Relaxed surfaces of CaNaAs4GeSn3 (Pm)

Miller indices refer to the conventional cell with roughly a = 7.0 Å, b = 4.0 Å, c = 17.8 Å, beta = 97.5°. A slab's termination, or an adsorbate's site, needn't be the most stable one. Unless it was free, the lattice is the bulk crystal's, which may come from another functional.

A (001) slab (8 As, 2 Ca, 2 Ge, 2 Na and 6 Sn atoms), relaxed in r2SCAN+rVV10 with the first 8 atoms held:
20
Lattice="4.0097 0 0 0 6.9392 0 0 0 30.3013" pbc="T T F"
As 0 2.318 12.738
As 2.005 5.779 12.731
Sn 0 0.012 14.144
Sn 2.005 3.461 14.137
Ge 2.005 1.165 16.326
Ge 0 4.616 16.327
As 0 2.3 17.518
As 2.005 5.796 17.521
Sn 0 2.312 7.499
Sn 2.005 5.775 7.535
As 0 6.938 8.933
As 2.005 3.461 8.957
Na 2.005 1.148 10.798
Ca 0 4.632 10.768
Na 2.005 3.481 19.516
Ca 0 6.932 19.555
As 2.005 1.166 21.345
As 0 4.63 21.365
Sn 0 2.319 22.803
Sn 2.005 5.79 22.778

A (111) slab (32 As, 8 Ca, 8 Ge, 8 Na and 24 Sn atoms), relaxed in r2SCAN+rVV10 with the first 32 atoms held:
80
Lattice="8.0144 0 0 0.0028 18.2435 0 0 0 27.9425" pbc="T T F"
As 1.998 2.165 11.634
As 6.019 2.17 11.643
As 2.01 11.448 11.682
As 6.01 11.443 11.677
Ca 0 0.01 12.268
Na 4.008 0.009 12.269
Na 0.001 9.32 12.318
Ca 4.007 9.333 12.32
As 6.003 7.149 12.94
As 1.994 16.075 12.887
As 6.024 16.074 12.9
As 2.012 7.154 12.951
Sn 4.015 5.51 13.716
Sn 8.004 5.517 13.707
Ge 0.008 14.625 13.714
Ge 3.999 14.629 13.705
Sn 2.013 2.928 14.237
Sn 6.002 2.931 14.226
Sn 1.996 12.217 14.269
Sn 6.021 12.22 14.281
As 4.013 1.289 15.001
As 8.007 1.284 14.992
As 0.004 10.567 15.04
As 4.004 10.562 15.035
Na 2.005 17.371 15.627
Ca 6.011 17.373 15.627
Na 6.01 8.439 15.676
Ca 2.001 8.452 15.678
As 8.003 15.194 16.245
As 0.006 6.273 16.309
As 3.997 6.268 16.298
As 4.018 15.193 16.258
Sn 2.013 4.833 7.791
Sn 6.017 4.815 7.793
Sn 2.02 14.229 7.925
Sn 6.008 14.232 7.917
As 0.02 3.07 8.24
As 4.003 3.059 8.234
As 4.023 12.442 8.307
As 8.011 12.455 8.305
Na 1.993 10.269 8.816
Na 6.003 0.888 8.854
Ca 2.026 0.952 8.988
Ca 6.036 10.322 8.982
As 7.997 8.16 9.429
As 4.026 8.217 9.507
As 0.026 17.027 9.576
As 3.983 16.99 9.569
Sn 1.997 6.695 10.255
Sn 6.016 6.662 10.278
Ge 2.005 15.691 10.417
Ge 6.006 15.714 10.398
Sn 4.019 3.816 10.841
Sn 8.009 3.817 10.851
Sn 0.011 13.095 10.935
Sn 4.005 13.085 10.939
Ge 1.997 13.772 16.925
Ge 6.013 13.77 16.913
Sn 2.008 4.621 17.084
Sn 5.998 4.623 17.089
Sn 0.006 1.758 17.672
Sn 4 1.787 17.651
Sn 4.014 10.976 17.727
Sn 8.006 11.011 17.706
As 5.994 0.229 18.423
As 2.016 0.276 18.486
As 1.986 9.461 18.474
As 6.025 9.494 18.515
Ca 3.984 16.425 18.93
Ca 7.993 7.413 19.011
Na 0.009 16.47 19.134
Na 4.012 7.461 19.19
As 2.005 14.234 19.365
As 5.998 14.226 19.355
As 1.986 5.281 19.711
As 6.012 5.289 19.714
Ge 4.003 12.71 19.867
Ge 8.009 12.715 19.882
Sn 4 3.539 20.16
Sn 8.005 3.527 20.159

A (113) slab (32 As, 8 Ca, 8 Ge, 8 Na and 24 Sn atoms), relaxed in r2SCAN+rVV10 with the first 40 atoms held:
80
Lattice="8.0144 0 0 -3.9994 21.1028 0 0 0 24.0667" pbc="T T F"
As 2.019 1.549 10.436
As 6.004 1.554 10.423
Sn 0.017 7.86 10.422
Sn 4.005 7.867 10.413
Na 0.006 3.815 10.53
Ca 4.012 3.817 10.531
As 0.016 12.276 10.548
As 4.007 12.275 10.536
Sn -1.983 18.559 10.518
Sn 2.006 18.559 10.506
As 2.016 6.064 10.625
As 6.011 6.062 10.615
Na -1.995 14.53 10.637
Ca 2.011 14.542 10.644
Sn 6.008 10.484 10.744
As 4.014 16.747 10.705
As 0.013 16.751 10.712
Ge 0.018 21.02 10.746
Ge 4.009 21.026 10.739
Sn 2.019 10.474 10.75
Sn 1.999 5.963 13.316
Sn 6.025 5.956 13.325
As 4.028 20.748 13.339
As -0.002 20.753 13.326
Ca 2.006 1.913 13.434
Na 6.014 1.911 13.434
As 2.001 10.371 13.439
Sn 0 16.655 13.409
Sn 4.025 16.655 13.421
As 0.01 4.16 13.528
As 4.005 4.158 13.518
As 6.024 10.372 13.451
Ca 0.005 12.638 13.547
Na 4.014 12.626 13.54
Sn 4.002 8.58 13.647
As -1.993 14.847 13.615
As 2.008 14.843 13.608
Ge -1.988 19.116 13.649
Ge 2.003 19.122 13.642
Sn 0.013 8.57 13.654
Na 1.999 5.729 7.482
As -2.008 14.322 7.544
Na -0.001 16.476 7.487
As -0.019 3.501 7.59
As 4.039 3.525 7.591
As 2.027 14.347 7.622
Ca 6.048 5.731 7.687
As 4.028 8.031 7.685
As 0.003 8.052 7.687
Sn 2.026 9.837 7.821
Sn 6.014 9.831 7.812
Sn 4.024 12.639 7.845
Sn 0.001 12.65 7.827
Ca 4.045 16.474 7.758
As -1.989 18.711 7.775
As 2.023 18.692 7.768
Ge 2.004 2 7.912
Ge 6.019 2.017 7.946
Sn 4.015 20.472 7.932
Sn 0.026 20.489 7.952
Ge -0.006 17.265 16.094
Ge 4.018 17.284 16.104
Sn -0.005 3.81 16.224
Sn 4.017 3.802 16.241
Sn 1.994 6.577 16.241
As -2.004 18.871 16.159
As 2.01 18.85 16.161
Ca 7.985 0.017 16.298
Sn 6.018 6.586 16.254
Sn -2.008 14.486 16.296
Sn 2.016 14.511 16.335
As 1.995 2.099 16.445
As -0.008 8.375 16.381
As 4.014 8.356 16.381
Ca 5.99 10.666 16.419
As 6.022 2.123 16.516
As -0.004 12.783 16.549
As 4.02 12.803 16.607
Na 0.02 21.098 16.623
Na 2.016 10.647 16.681

A (10-1) slab (16 As, 4 Ca, 4 Ge, 4 Na and 12 Sn atoms), relaxed in r2SCAN+rVV10 with the first 16 atoms held:
40
Lattice="4.0097 0 0 0 18.2426 0 0 0 27.9294" pbc="T T F"
As 0 10.218 11.636
As 0 1.293 11.684
Na 2.005 8.044 12.272
Na 2.005 17.354 12.323
As 0 5.914 12.914
As 0 15.19 12.958
Sn 2.005 4.27 13.664
Sn 2.005 13.555 13.707
Ge 0 1.859 14.226
Sn 0 10.97 14.222
As 2.005 9.326 15.008
As 2.005 0.405 15.065
Ca 0 7.151 15.623
Ca 0 16.473 15.677
As 2.005 5.042 16.264
As 2.005 14.321 16.302
Sn 0 12.907 7.777
Ge 0 3.744 8.043
As 2.005 11.143 8.23
As 2.005 2.212 8.55
Ca 0 9.021 8.987
Ca 0 0.031 9.066
As 2.005 6.955 9.397
As 2.005 16.188 9.419
Sn 0 5.445 10.247
Sn 0 14.684 10.291
Sn 2.005 11.856 10.88
Ge 2.005 2.713 11.014
Sn 0 3.38 17.02
Sn 0 12.657 17.123
Ge 2.005 0.798 17.516
Sn 2.005 9.787 17.688
As 0 8.259 18.413
As 0 17.762 18.37
Na 2.005 6.185 19.192
Na 2.005 15.583 19.166
As 0 3.955 19.641
As 0 13.385 19.703
Sn 2.005 2.199 20.035
Sn 2.005 11.641 20.14

A (001) slab (8 As, 2 Ca, 2 Ge, 2 Na and 6 Sn atoms), relaxed in r2SCAN+rVV10 with the first 8 atoms held:
20
Lattice="4.0097 0 0 0 6.9392 0 0 0 30.4839" pbc="T T F"
As 2.005 1.15 12.577
As 0 4.634 12.584
Sn 0 2.325 13.974
Sn 2.005 5.773 13.975
Sn 2.005 3.479 16.34
Sn 0 6.927 16.345
As 2.005 1.165 17.736
As 0 4.616 17.728
Ge 2.005 1.153 7.544
Ge 0 4.622 7.534
As 0 2.303 8.737
As 2.005 5.786 8.753
Ca 0 0.007 10.62
Na 2.005 3.462 10.643
Na 2.005 5.793 19.704
Ca 0 2.306 19.75
As 2.005 3.48 21.527
As 0 6.938 21.545
Sn 2.005 1.162 22.963
Sn 0 4.631 22.993

A (10-2) slab (16 As, 4 Ca, 4 Ge, 4 Na and 12 Sn atoms), relaxed in r2SCAN+rVV10 with the first 20 atoms held:
40
Lattice="4.0097 0 0 0 21.0984 0 0 0 24.0526" pbc="T T F"
Sn 0 8.728 10.405
Ge 2.005 19.276 10.428
As 2.005 2.459 10.455
Ca 0 4.662 10.518
As 0 13.131 10.549
As 2.005 6.919 10.627
Na 2.005 15.385 10.635
Sn 0 0.635 10.66
Sn 2.005 11.343 10.739
As 0 17.657 10.724
Sn 2.005 6.818 13.327
Ge 0 17.384 13.314
As 0 0.547 13.359
Na 2.005 2.771 13.429
As 2.005 11.243 13.442
As 0 5.034 13.518
Ca 0 13.482 13.535
Sn 2.005 19.848 13.548
As 2.005 15.738 13.647
Sn 0 9.43 13.659
Na 2.005 6.661 7.341
As 0 4.487 7.514
As 2.005 15.201 7.554
As 0 8.94 7.684
Sn 2.005 2.809 7.753
Sn 2.005 10.693 7.836
Sn 0 13.477 7.838
Ca 0 17.257 7.798
Ge 0 0.056 7.943
As 2.005 19.546 7.908
Ge 2.005 15.287 16.136
Sn 0 17.907 16.141
Sn 0 4.672 16.226
Sn 2.005 7.48 16.234
Ca 0 0.865 16.275
As 2.005 19.719 16.303
As 0 9.241 16.381
As 2.005 2.957 16.517
As 0 13.814 16.474
Na 2.005 11.544 16.633

A (20-3) slab (32 As, 8 Ca, 8 Ge, 8 Na and 24 Sn atoms), relaxed in r2SCAN+rVV10 with the first 30 atoms held:
80
Lattice="4.0097 0 0 0 38.8293 0 0 0 27.5141" pbc="T T F"
Ca 0 17.958 11.465
Na 2.005 37.374 11.467
As 2.005 15.731 11.708
As 0 35.132 11.719
Sn 0 13.97 12.194
Sn 0 30.758 12.235
Sn 2.005 33.393 12.174
Sn 2.005 11.338 12.256
As 0 9.603 12.711
As 2.005 29.002 12.724
Na 2.005 7.351 12.961
Ca 0 26.755 12.954
As 0 5.142 13.225
As 2.005 24.566 13.221
Sn 2.005 3.394 13.681
Sn 0 22.794 13.697
Ge 0 0.922 13.817
Ge 2.005 20.329 13.835
As 0 18.772 14.369
As 2.005 38.174 14.392
Na 2.005 16.512 14.621
Ca 0 35.926 14.619
As 0 14.271 14.873
As 2.005 33.699 14.862
Sn 2.005 12.532 15.328
Sn 0 31.938 15.347
Sn 0 9.896 15.388
Sn 2.005 29.306 15.41
As 2.005 8.141 15.878
As 0 27.571 15.864
Ge 0 3.855 8.079
Na 2.005 19.488 8.109
Ge 2.005 23.269 8.141
As 2.005 2.266 8.395
As 0 21.703 8.433
As 2.005 36.744 8.428
Ca 0 0.041 8.481
As 0 17.336 8.506
Sn 2.005 15.722 8.983
Sn 0 35.105 8.994
Sn 0 12.965 9.36
Sn 2.005 32.356 9.395
As 2.005 11.154 9.515
Na 2.005 28.327 9.458
As 0 30.602 9.503
Ca 0 8.869 9.864
As 2.005 6.811 9.955
As 0 26.293 10.065
Sn 0 5.161 10.521
Sn 2.005 24.66 10.497
Ge 2.005 2.253 10.901
Ge 0 21.664 10.886
As 0 0.733 11.331
As 2.005 20.144 11.334
Ca 0 5.921 16.241
Na 2.005 25.376 16.241
As 2.005 3.729 16.375
As 0 23.151 16.364
Sn 0 1.958 16.849
Sn 2.005 21.41 16.802
Ge 0 18.696 16.904
Ge 2.005 38.14 16.882
As 2.005 17.23 17.505
As 0 36.716 17.473
Ca 0 15.089 17.663
Na 2.005 34.491 17.971
As 2.005 12.791 18.066
As 0 32.164 18.071
Sn 0 10.968 18.22
Sn 2.005 30.399 18.183
Sn 2.005 8.182 18.619
Sn 0 27.599 18.603
As 0 6.588 19.17
Ca 0 23.795 19.204
As 2.005 25.978 19.228
As 0 2.075 19.526
Na 2.005 4.331 19.481
As 2.005 21.602 19.535
Sn 2.005 0.269 19.608
Sn 0 19.761 19.579

A (10-3) slab (24 As, 6 Ca, 6 Ge, 6 Na and 18 Sn atoms), relaxed in r2SCAN+rVV10 with the first 20 atoms held:
60
Lattice="4.0097 0 0 0 25.5694 0 0 0 28.6033" pbc="T T F"
Sn 0 24.207 12.299
Sn 0 11.544 12.427
As 2.005 0.461 12.513
As 2.005 13.359 12.627
Ca 0 2.592 13.074
Ca 0 15.519 13.226
As 2.005 4.765 13.693
As 2.005 17.69 13.847
Sn 0 6.577 13.887
Ge 0 19.369 13.896
Sn 2.005 21.716 14.684
Sn 2.005 9.048 14.806
As 0 23.509 14.908
As 0 10.832 15.027
Na 2.005 0.089 15.48
Na 2.005 13.008 15.622
As 0 2.273 16.08
As 0 15.2 16.225
Sn 2.005 4.054 16.3
Ge 2.005 16.845 16.304
Sn 0 4.025 7.421
Sn 0 16.856 7.538
As 2.005 5.786 7.656
As 2.005 18.613 7.778
Ca 0 7.686 8.351
Ca 0 20.491 8.507
As 2.005 9.926 8.876
As 2.005 22.66 9.183
Sn 0 11.632 9.406
Ge 0 24.195 9.533
Sn 2.005 1.205 9.892
Sn 2.005 14.185 10.039
As 0 2.98 10.07
As 0 15.933 10.226
Na 2.005 5.135 10.535
Na 2.005 18.06 10.694
As 0 7.289 11.296
Sn 2.005 9.07 11.509
As 0 20.186 11.498
Ge 2.005 21.793 11.62
Sn 0 19.22 17.113
Sn 0 6.555 17.27
As 2.005 21.031 17.326
As 2.005 8.377 17.447
Ca 0 10.524 18
Ca 0 23.123 17.976
As 2.005 12.747 18.521
As 2.005 25.303 18.483
Ge 0 14.412 18.642
Sn 0 1.526 18.684
Sn 2.005 16.818 19.155
Sn 2.005 4.113 19.313
As 0 18.451 19.749
As 0 5.77 19.884
Na 2.005 7.977 20.565
Na 2.005 20.516 20.552
Ge 2.005 11.69 20.807
As 0 10.227 20.938
As 0 22.609 20.899
Sn 2.005 24.286 21.046

A (10-5) slab (32 As, 8 Ca, 8 Ge, 8 Na and 24 Sn atoms), relaxed in r2SCAN+rVV10 with the first 40 atoms held:
80
Lattice="4.0097 0 0 0 36.8785 0 0 0 30.2574" pbc="T T F"
As 0 5.062 12.106
As 0 23.601 12.282
Sn 2.005 30.293 12.486
Ca 0 0.057 12.606
Sn 2.005 11.935 12.635
Sn 2.005 6.724 12.781
Ca 0 18.594 12.789
Ge 2.005 25.168 12.786
As 0 31.966 13.168
As 0 13.6 13.311
As 2.005 1.995 13.768
As 2.005 20.53 13.953
Sn 0 27.225 14.151
Sn 0 8.87 14.306
Na 2.005 33.894 14.279
Sn 0 3.694 14.426
Ge 0 22.137 14.436
Na 2.005 15.547 14.451
As 2.005 28.93 14.831
As 2.005 10.571 14.971
As 0 35.847 15.426
As 0 17.507 15.603
Sn 2.005 24.199 15.807
Ca 0 30.842 15.926
Sn 2.005 5.842 15.955
Sn 2.005 0.631 16.101
Ca 0 12.501 16.11
Ge 2.005 19.075 16.106
As 0 25.873 16.489
As 0 7.507 16.632
As 2.005 32.78 17.088
As 2.005 14.437 17.273
Sn 0 21.132 17.471
Sn 0 2.776 17.626
Na 2.005 27.8 17.6
Sn 0 34.479 17.747
Na 2.005 9.453 17.772
Ge 0 16.044 17.757
As 2.005 22.836 18.151
As 2.005 4.477 18.291
Sn 0 2.888 7.665
Sn 0 21.364 7.807
As 2.005 4.556 8.193
As 2.005 23.035 8.32
Sn 2.005 36.401 9.173
Sn 2.005 18.036 9.347
Ca 0 6.218 9.382
Ca 0 24.682 9.524
As 0 1.219 9.866
As 0 19.732 10.028
As 2.005 8.205 10.442
As 2.005 26.618 10.68
Na 2.005 3.16 10.836
Sn 0 33.365 10.792
Sn 0 15.014 10.944
Na 2.005 21.679 10.996
Sn 0 9.716 11.382
Ge 0 27.98 11.472
As 2.005 35.058 11.569
As 2.005 16.694 11.74
As 0 29.724 18.673
Sn 2.005 18.27 18.845
As 0 11.443 18.852
Sn 2.005 36.789 19.031
Ca 0 24.726 19.328
Ca 0 6.46 19.409
Ge 2.005 13.01 19.446
Sn 2.005 31.394 19.467
As 0 19.715 19.819
As 0 1.379 19.982
As 2.005 26.697 20.367
As 2.005 8.501 20.477
Ge 0 10.089 21.033
Na 2.005 21.491 21.095
Sn 0 28.432 21.068
Na 2.005 3.334 21.208
As 0 23.418 22.054
As 0 5.425 22.183
Ge 2.005 6.87 22.361
Sn 2.005 25.021 22.464

A (112) slab (32 As, 8 Ca, 8 Ge, 8 Na and 24 Sn atoms), relaxed in r2SCAN+rVV10 with the first 30 atoms held:
80
Lattice="8.0144 0 0 2.0089 19.4171 0 0 0 27.51" pbc="T T F"
As 2.012 6.928 11.646
As 6.003 6.925 11.634
Sn 4.015 5.176 12.116
Sn 8.004 5.185 12.108
Sn 2.013 2.543 12.181
Sn 6.002 2.548 12.172
As 8.007 0.794 12.641
As 4.013 0.797 12.651
Na 4.011 17.977 12.894
Ca 8.017 17.978 12.894
As 1.994 15.725 13.126
As 6.024 15.722 13.139
Ge 3.999 14.159 13.682
Ge 8.023 14.154 13.69
Sn 1.996 11.686 13.82
Sn 6.021 11.687 13.832
As 4.004 9.924 14.288
As 8.018 9.928 14.294
Ca 2.001 7.735 14.557
Na 6.01 7.722 14.552
As 3.997 5.476 14.789
As 8.02 5.48 14.801
Sn 3.996 1.099 15.327
Sn 8.021 1.094 15.337
Sn 2.009 3.728 15.271
Sn 5.998 3.737 15.263
As 4.015 18.766 15.806
As 8.01 18.762 15.797
Na 2.005 16.528 16.049
Ca 6.011 16.53 16.049
Sn 2.02 14.748 7.935
Sn 6.012 14.745 7.92
As 4.023 12.914 7.99
As 8.017 12.924 7.995
Na 1.995 10.685 8.078
As 7.993 8.48 8.259
Ca 6.037 10.733 8.271
As 4.028 8.518 8.359
Sn 1.992 6.898 8.88
Sn 6.021 6.884 8.907
Sn 4.02 4.099 9.315
Sn 8.012 4.101 9.305
As 1.994 2.315 9.445
As 6.029 2.297 9.445
Na 6.004 19.415 9.608
Ca 0.024 0.005 9.809
As 3.988 17.227 10.046
As 8.039 17.254 10.043
Ge 2.009 15.776 10.615
Ge 6.005 15.801 10.603
Sn 4.01 13.082 10.69
Sn 8.024 13.095 10.692
As 2.007 11.345 11.147
Na 8.026 9.121 11.229
As 6.016 11.328 11.155
Ca 3.999 9.126 11.296
As 4.011 14.35 16.175
As 8.012 14.355 16.182
Ge 1.995 12.844 16.607
Ge 6.017 12.839 16.602
Sn 4.015 9.834 17.011
Sn 7.999 9.865 17.004
As 1.99 8.205 17.475
As 6.014 8.216 17.496
Ca 7.989 6.159 17.685
As 1.986 3.896 18.005
As 6.012 3.88 18.008
Na 4.011 6.156 17.983
Sn 3.992 2.107 18.129
Sn 8.012 2.108 18.143
Sn 3.998 18.779 18.52
Sn 8.025 18.768 18.54
As 5.995 17.128 19.006
As 2.002 12.78 19.076
As 5.996 12.774 19.074
Ca 3.983 14.99 19.083
As 2.02 17.157 19.075
Na 8.02 15.014 19.326
Ge 3.999 11.198 19.386
Ge 8.008 11.199 19.4

A (112) slab (32 As, 8 Ca, 8 Ge, 8 Na and 24 Sn atoms), relaxed in r2SCAN+rVV10 with the first 28 atoms held:
80
Lattice="8.0144 0 0 2.0089 19.4171 0 0 0 27.5844" pbc="T T F"
As 2.022 18.619 11.632
As 6.006 18.622 11.619
Ge 4.02 17.051 12.183
Ge 8.011 17.056 12.175
Sn 2.019 14.584 12.326
Sn 6.008 14.583 12.314
As 4.016 12.825 12.788
As 8.016 12.821 12.781
Na 2.007 10.619 13.045
Ca 6.013 10.631 13.05
As 4.018 8.377 13.294
As 8.009 8.373 13.283
Sn 4.019 3.991 13.83
Sn 8.008 3.996 13.82
Sn 1.996 6.634 13.756
Sn 6.021 6.625 13.764
As 1.998 2.242 14.29
As 6.019 2.245 14.3
Na 4.008 0.008 14.542
Ca 8.014 0.01 14.542
As 4 17.174 14.774
As 8.03 17.171 14.787
Ge 2.014 15.603 15.338
Ge 6.005 15.608 15.33
Sn 4.002 13.134 15.469
Sn 8.028 13.136 15.481
As 2.01 11.377 15.943
As 6.01 11.372 15.936
Sn 4.017 6.964 7.798
Sn 8.023 6.954 7.801
As 6.011 5.149 7.94
As 2.022 5.156 7.95
Na 8.006 2.898 8.156
Ca 4.034 2.96 8.325
As 2.029 0.699 8.511
As 5.98 0.668 8.492
Ge 2 18.673 9.076
Ge 6.015 18.706 9.11
Sn 4.033 16.094 9.503
Sn 8.023 16.079 9.483
Na 4.002 12.064 9.646
As 2.015 14.312 9.59
As 6.03 14.291 9.586
Ca 8.051 12.091 9.918
As 1.995 9.95 10.025
As 6.032 9.991 10.095
Sn 6.023 5.468 10.641
Sn 8.025 8.322 10.579
Sn 4.006 8.356 10.565
Sn 1.998 5.462 10.654
As 8.018 3.712 11.141
As 4.004 3.711 11.154
Ca 1.989 1.471 11.371
Na 6.019 1.47 11.353
Ca 4.026 9.17 16.289
As 2.006 6.92 16.444
As 6.01 6.912 16.446
Na 8.003 9.17 16.362
Sn 4.013 5.167 16.936
Sn 8.006 5.16 16.945
Sn 2.008 2.28 17.017
Sn 6.004 2.306 17.005
As 8.002 0.633 17.482
As 4.014 0.671 17.542
Ca 7.986 17.996 17.647
As 1.996 15.741 17.855
As 6.014 15.72 17.861
Ge 3.995 14.144 18.027
Ge 8.019 14.159 18.039
Na 4.022 18.008 17.972
Sn 2 11.442 18.645
Sn 6.025 11.468 18.689
As 3.996 9.824 19.218
Ca 1.984 7.628 19.325
As 8.038 9.869 19.32
Na 6.022 7.68 19.51
As 3.994 5.423 19.642
As 8.015 5.432 19.649
Sn 1.995 3.623 19.791
Sn 6.007 3.629 19.789

A (013) slab (32 As, 8 Ca, 8 Ge, 8 Na and 24 Sn atoms), relaxed in r2SCAN+rVV10 with the first 30 atoms held:
80
Lattice="6.9392 0 0 -2.3137 21.3563 0 0 0 27.8656" pbc="T T F"
Na -1.157 15.364 11.505
Sn 5.773 8.4 11.611
Sn 4.638 19.223 11.71
As 5.796 1.787 11.956
As 4.616 12.63 12.068
As 4.634 6.121 12.484
As 3.466 16.927 12.571
Sn 3.479 10.354 12.943
Ge 2.302 21.027 12.94
Na 3.471 3.395 13.052
Ca 2.311 14.246 13.17
Sn 2.325 7.27 13.267
Sn 1.147 18.089 13.363
As 2.3 0.655 13.611
As 1.165 11.508 13.729
As 1.15 4.986 14.136
As 0.004 15.803 14.231
Sn -0.012 9.229 14.602
Ge -1.149 19.897 14.596
Ca 0 2.267 14.709
Na -1.157 13.106 14.819
Sn 5.773 6.141 14.924
Sn 4.638 16.965 15.023
As 3.482 20.885 15.269
As 4.616 10.372 15.381
As 4.634 3.863 15.797
As 3.466 14.668 15.884
Sn 3.479 8.096 16.256
Ge 2.302 18.769 16.253
Na 3.471 1.137 16.365
As 1.196 9.45 7.372
As 0.156 20.34 7.55
Sn -0.247 13.639 7.988
Na -1.201 17.731 8.031
Ge 0.892 2.808 8.226
Ca -0.12 6.948 8.221
Sn -0.823 10.604 8.521
Sn 0.449 0.058 8.732
As 5.773 4.094 8.733
As 4.565 15.01 8.693
As 4.605 8.491 9.151
As 3.54 19.282 9.218
Ge 4.653 1.996 9.646
Sn 3.494 12.74 9.589
Na 3.504 5.631 9.769
Sn 2.272 9.631 9.787
Ca 2.435 16.581 9.864
Sn 1.216 20.342 9.952
As 2.302 2.908 10.369
As 1.147 13.864 10.359
As 1.191 7.283 10.813
As 0.036 18.077 10.899
Sn 0.024 11.604 11.297
Ge 1.182 0.889 11.355
Ca 0.005 4.509 11.367
Sn 2.29 4.897 16.564
Ca 2.321 11.982 16.601
Sn 1.115 15.691 16.611
As -0.045 19.786 16.889
As 1.12 9.203 17.06
As 1.171 2.64 17.5
As -0.01 13.504 17.653
Ge -1.258 17.752 17.803
Ca 4.514 21.32 17.985
Sn 0.035 6.849 18.07
Na 5.713 10.82 18.146
Sn 5.758 3.759 18.28
Sn 4.559 14.606 18.439
As 3.396 18.597 18.525
As 4.636 7.971 18.718
Ge 1.826 16.671 19.036
As 4.695 1.484 19.172
Sn 3.128 5.854 19.344
As 3.444 12.266 19.313
Ca 2.411 9.475 19.686
Na 1.232 20.165 19.811
Sn 2.553 2.835 19.885
Sn 1.419 13.915 19.942
As -0.2 17.559 20.011
As 1.091 6.97 20.497

A (10-6) slab (32 As, 8 Ca, 8 Ge, 8 Na and 24 Sn atoms), relaxed in r2SCAN+rVV10 with the first 49 atoms held:
80
Lattice="4.0097 0 0 0 43.0999 0 0 0 30.3808" pbc="T T F"
Sn 2.005 41.582 11.762
As 2.005 31.585 12.126
As 0 10.141 12.31
Na 2.005 26.58 12.253
Ca 0 5.11 12.429
As 2.005 21.589 12.42
As 0 0.091 12.565
Ge 2.005 11.665 12.933
Sn 0 33.228 12.914
Sn 2.005 16.797 13.029
Sn 0 38.398 13.192
As 0 28.44 13.547
As 2.005 6.951 13.739
Ca 0 23.411 13.66
As 0 18.413 13.837
Na 2.005 1.944 13.852
As 2.005 40.042 13.986
Ge 0 8.516 14.345
Sn 2.005 30.045 14.347
Sn 0 13.61 14.452
Sn 2.005 35.252 14.603
As 2.005 25.254 14.967
Na 2.005 20.249 15.094
As 0 3.81 15.151
As 2.005 15.258 15.261
Ca 0 41.879 15.271
As 0 36.86 15.407
Ge 2.005 5.334 15.774
Sn 0 26.897 15.755
Sn 2.005 10.466 15.87
Sn 0 32.067 16.033
As 0 22.109 16.388
Ca 0 17.08 16.501
As 2.005 0.62 16.58
As 0 12.082 16.679
Na 2.005 38.713 16.693
As 2.005 33.711 16.828
Ge 0 2.185 17.186
Sn 2.005 23.714 17.189
Sn 0 7.279 17.293
Sn 2.005 28.921 17.445
As 2.005 18.923 17.809
Na 2.005 13.918 17.935
As 0 40.579 17.992
As 2.005 8.927 18.102
Ca 0 35.548 18.112
As 0 30.529 18.248
Sn 0 20.566 18.596
Ge 2.005 42.103 18.615
Sn 0 8.263 7.678
As 2.005 9.89 8.306
Sn 0 26.558 8.914
Sn 2.005 4.822 8.969
Ca 0 11.436 9.646
As 2.005 28.149 9.636
As 0 6.468 9.759
Sn 2.005 23.142 10.184
Sn 0 1.688 10.345
Na 2.005 8.33 10.878
As 2.005 13.268 10.945
Ca 0 29.718 10.887
As 0 24.755 10.997
As 2.005 3.318 11.248
Sn 0 19.95 11.562
Ge 0 14.568 11.836
Sn 2.005 4.324 18.436
As 0 15.725 19.149
As 2.005 37.515 19.329
Ca 0 10.717 19.422
As 0 5.683 19.525
Na 2.005 32.351 19.666
Sn 2.005 17.343 20.027
Ge 0 39.027 20.042
As 2.005 12.594 20.61
As 0 34.326 20.82
Na 2.005 7.354 20.927
Ge 2.005 35.757 21.104
Sn 0 14.272 21.443
As 0 9.193 22.046
Sn 2.005 10.76 22.564

A (013) slab (32 As, 8 Ca, 8 Ge, 8 Na and 24 Sn atoms), relaxed in r2SCAN+rVV10 with the first 30 atoms held:
80
Lattice="6.9392 0 0 -2.3137 21.3563 0 0 0 27.8571" pbc="T T F"
Ca 2.311 14.246 11.509
Sn 2.325 7.27 11.606
Sn 1.147 18.089 11.702
As 2.3 0.655 11.95
As 1.165 11.508 12.069
As 1.15 4.986 12.476
As 0.004 15.803 12.57
Sn -0.012 9.229 12.942
Ge -1.149 19.897 12.935
Ca 0 2.267 13.049
Na -1.157 13.106 13.158
Sn 5.773 6.141 13.263
Sn 4.638 16.965 13.362
As 3.482 20.885 13.608
As 4.616 10.372 13.721
As 4.634 3.863 14.136
As 3.466 14.668 14.223
Sn 3.479 8.096 14.596
Ge 2.302 18.769 14.592
Na 3.471 1.137 14.705
Ca 2.311 11.988 14.822
Sn 2.325 5.012 14.92
Sn 1.147 15.83 15.015
As -0.014 19.753 15.263
As 1.165 9.249 15.382
As 1.15 2.727 15.789
As 0.004 13.545 15.884
Ge -1.149 17.639 16.248
Sn -0.012 6.97 16.255
Ca 0 0.009 16.362
As 4.767 8.427 7.4
As 3.629 19.121 7.401
Na 3.437 5.832 7.936
Sn 3.266 12.492 8.012
Ge 4.246 1.679 8.149
Ca 2.25 16.672 8.27
Sn 2.712 9.472 8.549
Sn 1.675 20.288 8.61
As 2.046 2.663 8.69
As 1.182 13.961 8.748
As 1.197 7.325 9.137
As 0.06 18.241 9.191
Sn 0.065 11.62 9.55
Ca 0.084 4.583 9.782
Sn 5.798 8.438 9.82
Na -1.087 15.412 9.832
Sn 4.668 19.326 9.823
Ge 0.943 0.813 9.858
As 5.651 1.813 10.387
As 4.633 12.707 10.354
As 4.664 6.141 10.789
As 3.529 17.011 10.888
Na 3.394 3.441 11.31
Sn 3.525 10.465 11.289
Ge 2.294 21.068 11.367
Sn 5.73 3.777 16.562
Na -1.118 10.807 16.622
Sn 4.6 14.576 16.623
As 3.443 18.62 16.881
As 4.579 8.069 17.06
As 4.623 1.537 17.498
As 3.5 12.333 17.64
Ge 2.34 16.478 17.897
Sn 3.453 5.78 18.028
Na 1.115 20.231 18.006
Ca 2.204 9.627 18.112
Sn 2.257 2.63 18.302
Sn 1.148 13.468 18.377
As 0.02 17.413 18.502
As 1.117 6.873 18.719
As 1.152 0.297 19.115
Ge -1.556 15.532 19.086
Sn -0.403 4.749 19.302
As 0.097 11.193 19.336
Ca 4.753 18.94 19.494
Sn 5.986 1.741 19.847
Na 5.857 8.432 19.949
Sn 4.981 12.76 19.95
As 3.392 16.439 20.143
As 4.49 5.819 20.443
